Relaxed crystal structures

BiTeSe4 (P2/m), relaxed in optB86b-vdW:
{"group": "P2/m", "cell": {"a": 6.474, "b": 3.953, "c": 6.914, "beta": 111.13}, "sites": [["Bi", "1a", 0, 0, 0], ["Te", "1f", 0, 0.5, 0.5], ["Se", "2m", 0.2845, 0, 0.7527], ["Se", "2n", 0.2893, 0.5, 0.2755]]}

PdTeSe (P3m1), relaxed in optB86b-vdW:
{"group": "P3m1", "cell": {"a": 3.931, "c": 4.955}, "sites": [["Pd", "1a", 0, 0, 0], ["Te", "1b", "1/3", "2/3", 0.2858], ["Se", "1c", "2/3", "1/3", 0.7444]]}

PdTeSe (P-3m1), relaxed in optB86b-vdW:
{"group": "P-3m1", "cell": {"a": 3.938, "c": 9.958}, "sites": [["Pd", "2c", 0, 0, 0.2336], ["Te", "2d", "1/3", "2/3", 0.3736], ["Se", "2d", "1/3", "2/3", 0.8931]]}

Pd2Se3 (Pmmn), relaxed in optB86b-vdW:
{"group": "Pmmn", "origin": 2, "cell": {"a": 5.923, "b": 5.995, "c": 6.667}, "sites": [["Pd", "4c", 0, 0, 0], ["Se", "2a", 0.25, 0.25, 0.2077], ["Se", "4e", 0.25, 0.0484, 0.7094]]}

Sc2SBr2 (R-3m), relaxed in optB86b-vdW:
{"group": "R-3m", "cell": {"a": 3.73, "c": 28.042}, "sites": [["Sc", "6c", 0, 0, 0.3812], ["S", "3a", 0, 0, 0], ["Br", "6c", 0, 0, 0.2236]]}

Sc2SBr2 (R-3m), relaxed in r2SCAN+rVV10:
{"group": "R-3m", "cell": {"a": 3.738, "c": 28.077}, "sites": [["Sc", "6c", 0, 0, 0.3812], ["S", "3a", 0, 0, 0], ["Br", "6c", 0, 0, 0.2239]]}

TiNbS4 (C2/m), relaxed in optB86b-vdW:
{"group": "C2/m", "cell": {"a": 12.959, "b": 3.361, "c": 5.834, "beta": 116.58}, "sites": [["Ti", "2a", 0, 0, 0], ["Nb", "2d", 0, 0.5, 0.5], ["S", "4i", 0.1301, 0, 0.8016], ["S", "4i", 0.3727, 0, 0.7106]]}

Y3C (Immm), relaxed in optB86b-vdW:
{"group": "Immm", "cell": {"a": 3.565, "b": 4.996, "c": 11.177}, "sites": [["Y", "2a", 0, 0, 0], ["Y", "4i", 0, 0, 0.3483], ["C", "2d", 0.5, 0, 0.5]]}

Y3C (C2/m), relaxed in optB86b-vdW:
{"group": "C2/m", "cell": {"a": 6.208, "b": 10.778, "c": 6.335, "beta": 110.02}, "sites": [["C", "4g", 0, 0.166, 0], ["Y", "4i", 0.2344, 0, 0.239], ["Y", "8j", 0.2548, 0.3266, 0.2338]]}
